Relaxed crystal structures

Y3GeN2 (P63/mmc), relaxed in r2SCAN+rVV10:
{"group": "P6_3/mmc", "cell": {"a": 3.49, "c": 19.909}, "sites": [["Y", "2a", 0, 0, 0], ["Y", "4f", "1/3", "2/3", 0.1367], ["Ge", "2b", 0, 0, 0.25], ["N", "4f", "1/3", "2/3", 0.5726]]}

YPtAs (P63/mmc), relaxed in r2SCAN+rVV10:
{"group": "P6_3/mmc", "cell": {"a": 4.258, "c": 15.238}, "sites": [["Y", "2a", 0, 0, 0], ["Y", "2b", 0, 0, 0.25], ["Pt", "4f", "1/3", "2/3", 0.1349], ["As", "4f", "1/3", "2/3", 0.6171]]}

YRu2 (P63/mmc), relaxed in r2SCAN+rVV10:
{"group": "P6_3/mmc", "cell": {"a": 5.209, "c": 8.913}, "sites": [["Y", "4f", "1/3", "2/3", 0.0675], ["Ru", "2a", 0, 0, 0], ["Ru", "6h", 0.8296, 0.6592, 0.25]]}

YRh2Si (P63/mmc), relaxed in r2SCAN+rVV10:
{"group": "P6_3/mmc", "cell": {"a": 5.497, "c": 15.011}, "sites": [["Y", "2c", "1/3", "2/3", 0.25], ["Y", "4f", "1/3", "2/3", 0.0369], ["Rh", "12k", 0.1663, 0.3326, 0.6313], ["Si", "2a", 0, 0, 0], ["Si", "2b", 0, 0, 0.25], ["Si", "2d", "1/3", "2/3", 0.75]]}

YRh3 (P63/mmc), relaxed in r2SCAN+rVV10:
{"group": "P6_3/mmc", "cell": {"a": 5.206, "c": 17.306}, "sites": [["Y", "2c", "1/3", "2/3", 0.25], ["Y", "4f", "1/3", "2/3", 0.042], ["Rh", "2a", 0, 0, 0], ["Rh", "2b", 0, 0, 0.25], ["Rh", "2d", "1/3", "2/3", 0.75], ["Rh", "12k", 0.1672, 0.3344, 0.6265]]}

YIr2Si (P63/mmc), relaxed in r2SCAN+rVV10:
{"group": "P6_3/mmc", "cell": {"a": 5.508, "c": 15.13}, "sites": [["Y", "2c", "1/3", "2/3", 0.25], ["Y", "4f", "1/3", "2/3", 0.0383], ["Ir", "12k", 0.167, 0.334, 0.6307], ["Si", "2a", 0, 0, 0], ["Si", "2b", 0, 0, 0.25], ["Si", "2d", "1/3", "2/3", 0.75]]}

YTc2 (P63/mmc), relaxed in r2SCAN+rVV10:
{"group": "P6_3/mmc", "cell": {"a": 5.345, "c": 8.814}, "sites": [["Y", "4f", "1/3", "2/3", 0.0625], ["Tc", "2a", 0, 0, 0], ["Tc", "6h", 0.829, 0.658, 0.25]]}

YOs2 (P63/mmc), relaxed in r2SCAN+rVV10:
{"group": "P6_3/mmc", "cell": {"a": 5.257, "c": 8.883}, "sites": [["Y", "4f", "1/3", "2/3", 0.0655], ["Os", "2a", 0, 0, 0], ["Os", "6h", 0.829, 0.658, 0.25]]}

YRe2 (P63/mmc), relaxed in r2SCAN+rVV10:
{"group": "P6_3/mmc", "cell": {"a": 5.388, "c": 8.792}, "sites": [["Y", "4f", "1/3", "2/3", 0.0618], ["Re", "2a", 0, 0, 0], ["Re", "6h", 0.8294, 0.6588, 0.25]]}

YRh2 (P63/mmc), relaxed in r2SCAN+rVV10:
{"group": "P6_3/mmc", "cell": {"a": 5.281, "c": 8.649}, "sites": [["Y", "4f", "1/3", "2/3", 0.0669], ["Rh", "2a", 0, 0, 0], ["Rh", "6h", 0.8315, 0.663, 0.25]]}
